Relaxed structures from a DFT study of the etch step *In + *OH + HCl(g) → *In-Cl + H2O(g) (HCl turning OH into H2O, with its Cl going to In; once the site has reacted with 1 HCl) on bare amorphous InGaZnO4

They can include metastable forms and reference structures, such as a clean host or a free molecule. Learned potentials proposed many of the starting structures, and made any amorphous part.

A slab (ClGa12H7In12O51Zn12), relaxed in r2SCAN+rVV10 with the first 49 atoms held:
95
Lattice="10.829 0 0 0.3179 10.7511 0 0 0 25" pbc="T T F"
H 6.159 1.301 6.038
H 9.985 6.903 6
O 6.706 1.677 6.732
H 1.831 8.44 6.737
O 10.09 6.826 6.95
O 8.868 9.608 7.05
H 6.772 5.285 7.134
O 2.513 8.651 7.381
H 3.297 10.146 7.561
Zn 3.717 7.121 7.902
Zn 6.086 3.032 8.03
O 6.423 4.947 7.963
O 2.601 5.678 8.016
In 7.698 0.346 8.124
Zn 0.766 6.134 8.088
Ga 9.493 8.29 8.071
O 3.888 10.652 8.162
O 5.386 7.717 8.442
O 4.489 2.702 9.114
O 0.259 7.92 9.051
O 1.716 3.176 9.243
Zn 1.709 9.127 9.236
Ga 4.83 9.322 9.173
O 7.258 2.042 9.269
In 2.622 1.39 9.402
H 9.552 5.044 9.396
O 10.501 5.272 9.447
O 6.345 10.305 9.376
O 8.415 7.617 9.45
In 3.377 4.463 9.578
In 6.727 6.307 9.645
O 9.246 10.389 9.787
O 0.994 0.127 9.881
O 3.435 8.629 10.243
In 5.629 1.426 10.6
O 8.09 4.944 10.619
O 4.987 5.459 10.582
Ga 10.218 0.599 10.681
O 9.913 2.411 10.734
Zn 8.079 2.971 10.749
In 10.23 7.105 10.838
In 7.68 9.351 10.783
In 0.573 3.853 10.89
O 3.678 0.929 11.12
O 2.184 5.177 11.183
Zn 4.381 7.154 11.381
O 6.287 7.765 11.385
O 6.467 2.804 11.964
Zn 2.419 8.977 11.968
O 6.577 0.071 12.002
O 0.618 8.405 11.991
O 10.421 5.526 12.203
O 8.84 8.303 12.175
O 1.52 2.44 12.256
Zn 5.704 4.555 12.279
Ga 8.688 5.002 12.413
O 9.989 0.287 12.539
Ga 2.904 1.241 12.844
O 3.257 7.287 12.928
Ga 7.149 7.518 13.113
Ga 10.23 9.241 13.089
In 2.426 5.358 13.22
O 7.156 5.664 13.169
O 9.001 3.398 13.279
O 2.989 10.183 13.3
In 10.701 2.097 13.517
O 4.305 4.56 13.617
In 6.407 1.169 13.672
O 4.376 1.677 13.917
O 5.885 8.427 14.256
Zn 3.977 8.517 14.299
O 8.441 7.785 14.531
O 1.557 1.468 14.642
O 1.222 4.488 14.699
Ga 4.694 3.278 14.875
O 10.742 9.573 14.872
O 6.558 2.871 14.977
Ga 8.296 3.364 15.014
Zn 1.957 10.381 15.074
O 7.626 10.647 15.187
Zn 9.178 0.19 15.448
O 9.553 2.035 15.41
Ga 7.174 8.899 15.515
O 2.619 8.681 15.655
O 8.926 4.915 15.825
Zn 0.929 8.043 15.824
Ga 10.819 5.009 15.911
Ga 8.695 6.802 16.084
In 1.991 2.625 16.297
O 3.817 3.38 16.42
O 10.571 6.771 16.394
O 7.567 7.891 16.991
O 0.549 3.869 17.279
Cl 1.294 0.628 17.582
H 10.686 3.341 17.695

A slab (ClGa12H7In12O51Zn12), relaxed in r2SCAN+rVV10 with the first 49 atoms held:
95
Lattice="10.829 0 0 0.3179 10.7511 0 0 0 25" pbc="T T F"
H 6.159 1.301 6.038
H 9.985 6.903 6
O 6.706 1.677 6.732
H 1.831 8.44 6.737
O 10.09 6.826 6.95
O 8.868 9.608 7.05
H 6.772 5.285 7.134
O 2.513 8.651 7.381
H 3.297 10.146 7.561
Zn 3.717 7.121 7.902
Zn 6.086 3.032 8.03
O 6.423 4.947 7.963
O 2.601 5.678 8.016
In 7.698 0.346 8.124
Zn 0.766 6.134 8.088
Ga 9.493 8.29 8.071
O 3.888 10.652 8.162
O 5.386 7.717 8.442
O 4.489 2.702 9.114
O 0.259 7.92 9.051
O 1.716 3.176 9.243
Zn 1.709 9.127 9.236
Ga 4.83 9.322 9.173
O 7.258 2.042 9.269
In 2.622 1.39 9.402
H 9.552 5.044 9.396
O 10.501 5.272 9.447
O 6.345 10.305 9.376
O 8.415 7.617 9.45
In 3.377 4.463 9.578
In 6.727 6.307 9.645
O 9.246 10.389 9.787
O 0.994 0.127 9.881
O 3.435 8.629 10.243
In 5.629 1.426 10.6
O 8.09 4.944 10.619
O 4.987 5.459 10.582
Ga 10.218 0.599 10.681
O 9.913 2.411 10.734
Zn 8.079 2.971 10.749
In 10.23 7.105 10.838
In 7.68 9.351 10.783
In 0.573 3.853 10.89
O 3.678 0.929 11.12
O 2.184 5.177 11.183
Zn 4.381 7.154 11.381
O 6.287 7.765 11.385
O 6.467 2.804 11.964
Zn 2.419 8.977 11.968
O 6.57 0.069 12.003
O 0.622 8.398 11.991
Zn 5.713 4.573 12.249
O 10.426 5.52 12.195
O 8.844 8.3 12.171
O 1.51 2.422 12.278
Ga 8.695 4.992 12.424
O 9.976 0.28 12.531
Ga 2.895 1.235 12.823
O 3.241 7.289 12.908
Ga 7.153 7.515 13.111
Ga 10.239 9.239 13.089
In 2.347 5.395 13.228
O 7.155 5.659 13.163
O 8.991 3.384 13.283
O 2.972 10.202 13.308
In 10.688 2.072 13.54
O 4.28 4.608 13.596
In 6.424 1.147 13.682
O 4.372 1.679 13.905
O 5.859 8.4 14.242
Zn 3.963 8.469 14.306
O 8.42 7.797 14.534
O 1.509 1.484 14.731
Ga 4.746 3.296 14.734
O 1.217 4.549 14.729
O 10.729 9.576 14.87
O 6.56 2.866 14.997
Ga 8.325 3.369 15.04
Zn 2.092 10.411 15.154
O 7.547 10.623 15.221
Zn 9.107 0.129 15.414
O 9.501 1.964 15.382
Ga 7.123 8.857 15.53
O 2.598 8.636 15.631
O 8.937 4.916 15.823
Zn 0.886 8.04 15.778
Ga 10.868 5.003 16.105
Ga 8.685 6.777 16.074
In 1.785 2.672 16.389
O 3.846 3.391 16.357
O 10.537 6.804 16.422
O 7.504 7.824 16.979
H 4.342 2.969 17.069
O 0.594 3.903 17.387
Cl 2.336 0.587 17.556

A slab (ClGa12H7In12O51Zn12), relaxed in r2SCAN+rVV10 with the first 49 atoms held:
95
Lattice="10.829 0 0 0.3179 10.7511 0 0 0 27.5" pbc="T T F"
H 6.159 1.301 6.038
H 9.985 6.903 6
O 6.706 1.677 6.732
H 1.831 8.44 6.737
O 10.09 6.826 6.95
O 8.868 9.608 7.05
H 6.772 5.285 7.134
O 2.513 8.651 7.381
H 3.297 10.146 7.561
Zn 3.717 7.121 7.902
Zn 6.086 3.032 8.03
O 6.423 4.947 7.963
O 2.601 5.678 8.016
In 7.698 0.346 8.124
Zn 0.766 6.134 8.088
Ga 9.493 8.29 8.071
O 3.888 10.652 8.162
O 5.386 7.717 8.442
O 4.489 2.702 9.114
O 0.259 7.92 9.051
O 1.716 3.176 9.243
Zn 1.709 9.127 9.236
Ga 4.83 9.322 9.173
O 7.258 2.042 9.269
In 2.622 1.39 9.402
H 9.552 5.044 9.396
O 10.501 5.272 9.447
O 6.345 10.305 9.376
O 8.415 7.617 9.45
In 3.377 4.463 9.578
In 6.727 6.307 9.645
O 9.246 10.389 9.787
O 0.994 0.127 9.881
O 3.435 8.629 10.243
In 5.629 1.426 10.6
O 8.09 4.944 10.619
O 4.987 5.459 10.582
Ga 10.218 0.599 10.681
O 9.913 2.411 10.734
Zn 8.079 2.971 10.749
In 10.23 7.105 10.838
In 7.68 9.351 10.783
In 0.573 3.853 10.89
O 3.678 0.929 11.12
O 2.184 5.177 11.183
Zn 4.381 7.154 11.381
O 6.287 7.765 11.385
O 6.467 2.804 11.964
Zn 2.419 8.977 11.968
O 6.579 0.073 12.002
O 0.618 8.405 11.992
O 10.421 5.526 12.203
O 8.84 8.302 12.175
O 1.519 2.442 12.258
Zn 5.704 4.556 12.279
Ga 8.688 5.002 12.413
O 9.987 0.288 12.539
Ga 2.903 1.242 12.842
O 3.255 7.287 12.928
Ga 7.148 7.518 13.114
Ga 10.229 9.243 13.088
In 2.425 5.358 13.221
O 7.156 5.664 13.169
O 9 3.398 13.281
O 2.983 10.187 13.3
In 10.698 2.094 13.519
O 4.303 4.561 13.617
In 6.406 1.173 13.67
O 4.375 1.679 13.916
O 5.881 8.427 14.255
Zn 3.973 8.514 14.303
O 8.437 7.786 14.532
O 1.553 1.471 14.646
O 1.224 4.493 14.704
Ga 4.693 3.279 14.875
O 10.736 9.575 14.872
O 6.556 2.873 14.976
Ga 8.294 3.366 15.015
Zn 1.957 10.385 15.076
O 7.619 10.648 15.188
Zn 9.17 0.189 15.449
O 9.549 2.034 15.413
Ga 7.168 8.898 15.515
O 2.614 8.682 15.655
O 8.923 4.916 15.826
Zn 0.922 8.046 15.824
Ga 10.816 5.011 15.913
Ga 8.691 6.803 16.083
In 1.99 2.631 16.297
O 3.818 3.381 16.42
O 10.566 6.773 16.396
O 7.564 7.892 16.991
O 0.542 3.869 17.28
Cl 1.301 0.633 17.586
H 10.679 3.332 17.684

A slab (Cl2Ga12H8In12O51Zn12), relaxed in r2SCAN+rVV10 with the first 49 atoms held:
97
Lattice="10.829 0 0 0.3179 10.7511 0 0 0 27.5" pbc="T T F"
H 6.159 1.301 6.038
H 9.985 6.903 6
O 6.706 1.677 6.732
H 1.831 8.44 6.737
O 10.09 6.826 6.95
O 8.868 9.608 7.05
H 6.772 5.285 7.134
O 2.513 8.651 7.381
H 3.297 10.146 7.561
Zn 3.717 7.121 7.902
Zn 6.086 3.032 8.03
O 6.423 4.947 7.963
O 2.601 5.678 8.016
In 7.698 0.346 8.124
Zn 0.766 6.134 8.088
Ga 9.493 8.29 8.071
O 3.888 10.652 8.162
O 5.386 7.717 8.442
O 4.489 2.702 9.114
O 0.259 7.92 9.051
O 1.716 3.176 9.243
Zn 1.709 9.127 9.236
Ga 4.83 9.322 9.173
O 7.258 2.042 9.269
In 2.622 1.39 9.402
H 9.552 5.044 9.396
O 10.501 5.272 9.447
O 6.345 10.305 9.376
O 8.415 7.617 9.45
In 3.377 4.463 9.578
In 6.727 6.307 9.645
O 9.246 10.389 9.787
O 0.994 0.127 9.881
O 3.435 8.629 10.243
In 5.629 1.426 10.6
O 8.09 4.944 10.619
O 4.987 5.459 10.582
Ga 10.218 0.599 10.681
O 9.913 2.411 10.734
Zn 8.079 2.971 10.749
In 10.23 7.105 10.838
In 7.68 9.351 10.783
In 0.573 3.853 10.89
O 3.678 0.929 11.12
O 2.184 5.177 11.183
Zn 4.381 7.154 11.381
O 6.287 7.765 11.385
O 6.467 2.804 11.964
Zn 2.419 8.977 11.968
O 0.606 8.43 11.949
O 6.541 0.06 12.012
O 10.431 5.52 12.207
O 8.825 8.28 12.176
Zn 5.71 4.556 12.263
O 1.487 2.469 12.417
Ga 8.693 4.998 12.421
O 9.945 0.285 12.505
Ga 2.915 1.273 12.789
O 3.248 7.324 12.933
Ga 7.113 7.519 13.132
Ga 10.202 9.24 13.068
In 2.397 5.41 13.214
O 7.15 5.662 13.16
O 9.007 3.394 13.295
O 2.876 10.269 13.264
In 10.611 1.99 13.598
O 4.28 4.589 13.574
In 6.381 1.135 13.705
O 4.328 1.702 13.927
O 5.797 8.418 14.267
Zn 3.892 8.416 14.448
O 8.364 7.816 14.557
Ga 4.708 3.329 14.835
O 1.284 4.647 14.806
O 10.69 9.618 14.791
O 6.524 2.879 14.95
Zn 1.868 10.339 14.942
O 1.311 1.445 14.96
Ga 8.25 3.389 15.011
O 7.577 10.654 15.232
O 9.423 2.031 15.485
Ga 7.085 8.917 15.529
O 2.501 8.718 15.716
Zn 9.13 0.136 15.774
O 8.859 4.976 15.75
Ga 10.743 5.102 15.923
Ga 8.608 6.838 16.124
In 2.006 2.917 16.16
Zn 0.697 8.34 16.159
O 3.872 3.49 16.404
O 10.471 6.813 16.492
H 10.404 2.99 16.888
O 7.417 7.879 16.999
O 0.253 3.668 17.107
Cl 10.519 10.043 17.703
H 1.042 0.4 17.979
Cl 2.192 1.057 18.177

A slab (ClGa12H7In12O51Zn12), relaxed in r2SCAN+rVV10 with the first 49 atoms held:
95
Lattice="10.829 0 0 0.3179 10.7511 0 0 0 27.5" pbc="T T F"
H 6.159 1.301 6.038
H 9.985 6.903 6
O 6.706 1.677 6.732
H 1.831 8.44 6.737
O 10.09 6.826 6.95
O 8.868 9.608 7.05
H 6.772 5.285 7.134
O 2.513 8.651 7.381
H 3.297 10.146 7.561
Zn 3.717 7.121 7.902
Zn 6.086 3.032 8.03
O 6.423 4.947 7.963
O 2.601 5.678 8.016
In 7.698 0.346 8.124
Zn 0.766 6.134 8.088
Ga 9.493 8.29 8.071
O 3.888 10.652 8.162
O 5.386 7.717 8.442
O 4.489 2.702 9.114
O 0.259 7.92 9.051
O 1.716 3.176 9.243
Zn 1.709 9.127 9.236
Ga 4.83 9.322 9.173
O 7.258 2.042 9.269
In 2.622 1.39 9.402
H 9.552 5.044 9.396
O 10.501 5.272 9.447
O 6.345 10.305 9.376
O 8.415 7.617 9.45
In 3.377 4.463 9.578
In 6.727 6.307 9.645
O 9.246 10.389 9.787
O 0.994 0.127 9.881
O 3.435 8.629 10.243
In 5.629 1.426 10.6
O 8.09 4.944 10.619
O 4.987 5.459 10.582
Ga 10.218 0.599 10.681
O 9.913 2.411 10.734
Zn 8.079 2.971 10.749
In 10.23 7.105 10.838
In 7.68 9.351 10.783
In 0.573 3.853 10.89
O 3.678 0.929 11.12
O 2.184 5.177 11.183
Zn 4.381 7.154 11.381
O 6.287 7.765 11.385
O 6.467 2.804 11.964
Zn 2.419 8.977 11.968
O 6.539 0.06 12.01
O 0.607 8.425 11.952
O 10.432 5.518 12.203
O 8.823 8.275 12.176
Zn 5.708 4.556 12.265
O 1.481 2.468 12.448
Ga 8.693 4.999 12.421
O 9.937 0.275 12.497
Ga 2.917 1.267 12.788
O 3.256 7.337 12.932
Ga 7.109 7.52 13.136
Ga 10.199 9.23 13.076
In 2.398 5.441 13.203
O 7.148 5.661 13.16
O 9.013 3.396 13.295
O 2.862 10.273 13.27
In 10.594 1.956 13.609
O 4.27 4.589 13.582
In 6.389 1.125 13.71
O 4.333 1.702 13.922
O 5.786 8.422 14.263
Zn 3.882 8.424 14.466
O 8.357 7.82 14.563
Ga 4.731 3.324 14.828
O 1.271 4.709 14.801
O 10.685 9.63 14.786
O 6.534 2.878 14.946
Zn 1.839 10.32 14.943
O 1.298 1.436 15.006
Ga 8.26 3.389 15.012
O 7.568 10.653 15.241
O 9.416 2.02 15.477
Ga 7.069 8.917 15.533
O 2.479 8.701 15.719
Zn 9.119 0.125 15.827
O 8.855 4.977 15.762
Ga 10.728 5.125 15.947
In 2.012 3.018 16.012
Ga 8.596 6.848 16.137
Zn 0.664 8.403 16.251
O 3.882 3.452 16.405
O 10.455 6.827 16.511
H 10.455 2.977 16.9
O 7.373 7.862 16.994
O 0.301 3.664 17.093
Cl 10.473 10.017 17.698

A slab (Cl2Ga12H6In12O50Zn12), relaxed in r2SCAN+rVV10 with the first 49 atoms held:
94
Lattice="10.829 0 0 0.3179 10.7511 0 0 0 27.5" pbc="T T F"
H 6.159 1.301 6.038
H 9.985 6.903 6
O 6.706 1.677 6.732
H 1.831 8.44 6.737
O 10.09 6.826 6.95
O 8.868 9.608 7.05
H 6.772 5.285 7.134
O 2.513 8.651 7.381
H 3.297 10.146 7.561
Zn 3.717 7.121 7.902
Zn 6.086 3.032 8.03
O 6.423 4.947 7.963
O 2.601 5.678 8.016
In 7.698 0.346 8.124
Zn 0.766 6.134 8.088
Ga 9.493 8.29 8.071
O 3.888 10.652 8.162
O 5.386 7.717 8.442
O 4.489 2.702 9.114
O 0.259 7.92 9.051
O 1.716 3.176 9.243
Zn 1.709 9.127 9.236
Ga 4.83 9.322 9.173
O 7.258 2.042 9.269
In 2.622 1.39 9.402
H 9.552 5.044 9.396
O 10.501 5.272 9.447
O 6.345 10.305 9.376
O 8.415 7.617 9.45
In 3.377 4.463 9.578
In 6.727 6.307 9.645
O 9.246 10.389 9.787
O 0.994 0.127 9.881
O 3.435 8.629 10.243
In 5.629 1.426 10.6
O 8.09 4.944 10.619
O 4.987 5.459 10.582
Ga 10.218 0.599 10.681
O 9.913 2.411 10.734
Zn 8.079 2.971 10.749
In 10.23 7.105 10.838
In 7.68 9.351 10.783
In 0.573 3.853 10.89
O 3.678 0.929 11.12
O 2.184 5.177 11.183
Zn 4.381 7.154 11.381
O 6.287 7.765 11.385
O 6.467 2.804 11.964
Zn 2.419 8.977 11.968
O 6.575 0.071 12.002
O 0.618 8.407 11.989
O 10.426 5.527 12.208
O 8.843 8.302 12.171
O 1.528 2.456 12.272
Zn 5.709 4.559 12.27
Ga 8.691 4.999 12.416
O 9.99 0.288 12.536
Ga 2.907 1.242 12.844
O 3.243 7.273 12.918
Ga 7.151 7.52 13.11
Ga 10.232 9.245 13.087
In 2.414 5.341 13.226
O 7.16 5.667 13.167
O 9.005 3.394 13.276
O 2.987 10.188 13.302
In 10.703 2.092 13.524
O 4.304 4.568 13.605
In 6.401 1.172 13.671
O 4.372 1.689 13.924
O 5.875 8.424 14.241
Zn 3.974 8.485 14.291
O 8.431 7.805 14.53
O 1.548 1.466 14.658
O 1.215 4.462 14.745
Ga 4.717 3.3 14.866
O 10.738 9.587 14.869
O 6.569 2.876 14.968
Ga 8.31 3.358 15.017
Zn 1.999 10.376 15.1
O 7.599 10.649 15.193
Zn 9.151 0.182 15.434
O 9.554 2.019 15.398
Ga 7.147 8.9 15.514
O 2.615 8.636 15.63
O 8.933 4.927 15.792
Zn 0.909 8.057 15.801
Ga 10.815 5.044 15.926
Ga 8.668 6.805 16.074
In 2.063 2.587 16.303
O 3.848 3.427 16.412
O 10.542 6.804 16.383
O 7.524 7.876 16.981
Cl 1.643 0.509 17.556
Cl 0.523 3.93 17.796

A slab (Cl2Ga12H6In12O50Zn12), relaxed in r2SCAN+rVV10 with the first 49 atoms held:
94
Lattice="10.829 0 0 0.3179 10.7511 0 0 0 27.5" pbc="T T F"
H 6.159 1.301 6.038
H 9.985 6.903 6
O 6.706 1.677 6.732
H 1.831 8.44 6.737
O 10.09 6.826 6.95
O 8.868 9.608 7.05
H 6.772 5.285 7.134
O 2.513 8.651 7.381
H 3.297 10.146 7.561
Zn 3.717 7.121 7.902
Zn 6.086 3.032 8.03
O 6.423 4.947 7.963
O 2.601 5.678 8.016
In 7.698 0.346 8.124
Zn 0.766 6.134 8.088
Ga 9.493 8.29 8.071
O 3.888 10.652 8.162
O 5.386 7.717 8.442
O 4.489 2.702 9.114
O 0.259 7.92 9.051
O 1.716 3.176 9.243
Zn 1.709 9.127 9.236
Ga 4.83 9.322 9.173
O 7.258 2.042 9.269
In 2.622 1.39 9.402
H 9.552 5.044 9.396
O 10.501 5.272 9.447
O 6.345 10.305 9.376
O 8.415 7.617 9.45
In 3.377 4.463 9.578
In 6.727 6.307 9.645
O 9.246 10.389 9.787
O 0.994 0.127 9.881
O 3.435 8.629 10.243
In 5.629 1.426 10.6
O 8.09 4.944 10.619
O 4.987 5.459 10.582
Ga 10.218 0.599 10.681
O 9.913 2.411 10.734
Zn 8.079 2.971 10.749
In 10.23 7.105 10.838
In 7.68 9.351 10.783
In 0.573 3.853 10.89
O 3.678 0.929 11.12
O 2.184 5.177 11.183
Zn 4.381 7.154 11.381
O 6.287 7.765 11.385
O 6.467 2.804 11.964
Zn 2.419 8.977 11.968
O 6.568 0.069 12.005
O 0.617 8.41 11.985
O 10.427 5.528 12.206
O 8.842 8.302 12.175
O 1.523 2.452 12.287
Zn 5.712 4.56 12.263
Ga 8.693 5 12.416
O 9.987 0.29 12.535
Ga 2.903 1.243 12.836
O 3.236 7.278 12.911
Ga 7.147 7.518 13.112
Ga 10.233 9.248 13.083
In 2.404 5.349 13.225
O 7.159 5.664 13.165
O 9.008 3.397 13.276
O 2.973 10.197 13.304
In 10.698 2.088 13.54
O 4.3 4.579 13.587
In 6.378 1.167 13.675
O 4.352 1.7 13.932
O 5.861 8.408 14.243
Zn 3.963 8.469 14.298
O 8.417 7.8 14.537
O 1.511 1.464 14.706
O 1.207 4.474 14.734
Ga 4.714 3.323 14.856
O 10.722 9.584 14.87
O 6.557 2.878 14.959
Ga 8.298 3.355 15.011
Zn 2.013 10.376 15.112
O 7.561 10.638 15.2
Zn 9.114 0.165 15.416
O 9.519 2 15.393
Ga 7.124 8.885 15.523
O 2.593 8.621 15.62
O 8.924 4.919 15.792
Zn 0.883 8.048 15.786
Ga 10.809 5.034 15.923
Ga 8.657 6.795 16.078
In 2.104 2.574 16.326
O 3.853 3.489 16.401
O 10.53 6.792 16.392
O 7.507 7.859 16.986
Cl 1.896 0.486 17.59
Cl 0.499 3.878 17.777

A slab (Cl2Ga12H6In12O50Zn12), relaxed in r2SCAN+rVV10 with the first 49 atoms held:
94
Lattice="10.829 0 0 0.3179 10.7511 0 0 0 27.5" pbc="T T F"
H 6.16 1.3 6.04
H 9.98 6.9 6
O 6.71 1.68 6.73
H 1.83 8.44 6.74
O 10.09 6.83 6.95
O 8.87 9.61 7.05
H 6.77 5.29 7.13
O 2.51 8.65 7.38
H 3.3 10.15 7.56
Zn 3.72 7.12 7.9
Zn 6.09 3.03 8.03
O 6.42 4.95 7.96
O 2.6 5.68 8.02
In 7.7 0.35 8.12
Zn 0.77 6.13 8.09
Ga 9.49 8.29 8.07
O 3.89 10.65 8.16
O 5.39 7.72 8.44
O 0.26 7.92 9.05
O 4.49 2.7 9.11
O 1.72 3.18 9.24
Zn 1.71 9.13 9.24
Ga 4.83 9.32 9.17
O 7.26 2.04 9.27
In 2.62 1.39 9.4
H 9.55 5.04 9.4
O 10.5 5.27 9.45
O 8.42 7.62 9.45
O 6.35 10.31 9.38
In 3.38 4.46 9.58
In 6.73 6.31 9.65
O 9.25 10.39 9.79
O 0.99 0.13 9.88
O 3.44 8.63 10.24
In 5.63 1.43 10.6
O 8.09 4.94 10.62
O 4.99 5.46 10.58
Ga 10.22 0.6 10.68
O 9.91 2.41 10.73
Zn 8.08 2.97 10.75
In 10.23 7.1 10.84
In 7.68 9.35 10.78
In 0.57 3.85 10.89
O 3.68 0.93 11.12
O 2.18 5.18 11.18
Zn 4.38 7.15 11.38
O 6.29 7.77 11.38
O 6.47 2.8 11.96
Zn 2.42 8.98 11.97
O 6.576 0.069 12.004
O 0.621 8.405 11.988
O 10.426 5.524 12.211
O 8.845 8.301 12.171
O 1.527 2.455 12.272
Zn 5.712 4.556 12.268
Ga 8.691 4.997 12.418
O 9.993 0.288 12.536
Ga 2.908 1.243 12.842
O 3.244 7.273 12.916
Ga 7.152 7.522 13.108
Ga 10.234 9.245 13.084
In 2.412 5.341 13.223
O 7.159 5.667 13.164
O 9.006 3.392 13.276
O 2.989 10.189 13.303
In 10.704 2.089 13.526
O 4.303 4.566 13.598
In 6.399 1.166 13.673
O 4.372 1.69 13.924
O 5.875 8.421 14.24
Zn 3.974 8.483 14.292
O 8.429 7.803 14.53
O 1.548 1.467 14.66
O 1.217 4.462 14.745
Ga 4.719 3.302 14.862
O 10.738 9.586 14.868
O 6.569 2.874 14.965
Ga 8.311 3.354 15.017
Zn 2.004 10.377 15.104
O 7.595 10.646 15.198
Zn 9.148 0.177 15.433
O 9.552 2.014 15.399
Ga 7.145 8.896 15.515
O 2.614 8.633 15.628
O 8.933 4.924 15.791
Zn 0.905 8.056 15.796
Ga 10.816 5.042 15.925
Ga 8.667 6.802 16.074
In 2.069 2.59 16.301
O 3.852 3.435 16.408
O 10.541 6.802 16.382
O 7.521 7.869 16.981
Cl 1.67 0.509 17.556
Cl 0.522 3.925 17.794

A slab (Cl2Ga12H6In12O50Zn12), relaxed in r2SCAN+rVV10 with the first 49 atoms held:
94
Lattice="10.829 0 0 0.3179 10.7511 0 0 0 27.5" pbc="T T F"
H 6.159 1.301 6.038
H 9.985 6.903 6
O 6.706 1.677 6.732
H 1.831 8.44 6.737
O 10.09 6.826 6.95
O 8.868 9.608 7.05
H 6.772 5.285 7.134
O 2.513 8.651 7.381
H 3.297 10.146 7.561
Zn 3.717 7.121 7.902
Zn 6.086 3.032 8.03
O 6.423 4.947 7.963
O 2.601 5.678 8.016
In 7.698 0.346 8.124
Zn 0.766 6.134 8.088
Ga 9.493 8.29 8.071
O 3.888 10.652 8.162
O 5.386 7.717 8.442
O 4.489 2.702 9.114
O 0.259 7.92 9.051
O 1.716 3.176 9.243
Zn 1.709 9.127 9.236
Ga 4.83 9.322 9.173
O 7.258 2.042 9.269
In 2.622 1.39 9.402
H 9.552 5.044 9.396
O 10.501 5.272 9.447
O 6.345 10.305 9.376
O 8.415 7.617 9.45
In 3.377 4.463 9.578
In 6.727 6.307 9.645
O 9.246 10.389 9.787
O 0.994 0.127 9.881
O 3.435 8.629 10.243
In 5.629 1.426 10.6
O 8.09 4.944 10.619
O 4.987 5.459 10.582
Ga 10.218 0.599 10.681
O 9.913 2.411 10.734
Zn 8.079 2.971 10.749
In 10.23 7.105 10.838
In 7.68 9.351 10.783
In 0.573 3.853 10.89
O 3.678 0.929 11.12
O 2.184 5.177 11.183
Zn 4.381 7.154 11.381
O 6.287 7.765 11.385
O 6.467 2.804 11.964
Zn 2.419 8.977 11.968
O 0.608 8.426 11.946
O 6.544 0.061 12.013
O 10.442 5.527 12.208
O 8.824 8.274 12.177
Zn 5.71 4.556 12.263
Ga 8.695 5.011 12.419
O 9.947 0.271 12.49
O 1.495 2.482 12.461
Ga 2.928 1.27 12.79
O 3.239 7.317 12.933
Ga 7.101 7.521 13.135
Ga 10.203 9.23 13.071
In 2.383 5.411 13.209
O 7.146 5.663 13.159
O 9.026 3.419 13.28
O 2.855 10.279 13.265
In 10.598 1.956 13.6
O 4.264 4.585 13.578
In 6.405 1.12 13.721
O 4.342 1.702 13.927
O 5.767 8.406 14.26
Zn 3.868 8.396 14.473
O 8.339 7.82 14.563
Ga 4.755 3.328 14.823
O 1.243 4.634 14.833
O 10.685 9.629 14.782
O 6.555 2.887 14.936
Zn 1.836 10.314 14.934
O 1.3 1.43 15.02
Ga 8.293 3.376 15.006
O 7.537 10.635 15.263
O 9.39 1.954 15.376
Ga 7.04 8.901 15.541
O 2.478 8.701 15.727
Zn 9.102 0.107 15.827
O 8.895 4.957 15.783
In 2.057 2.965 16.028
Ga 10.751 5.173 15.967
Ga 8.579 6.838 16.126
Zn 0.659 8.44 16.27
O 3.915 3.461 16.401
O 10.437 6.874 16.483
O 7.341 7.826 16.991
Cl 0.479 3.843 17.746
Cl 10.451 10.016 17.708
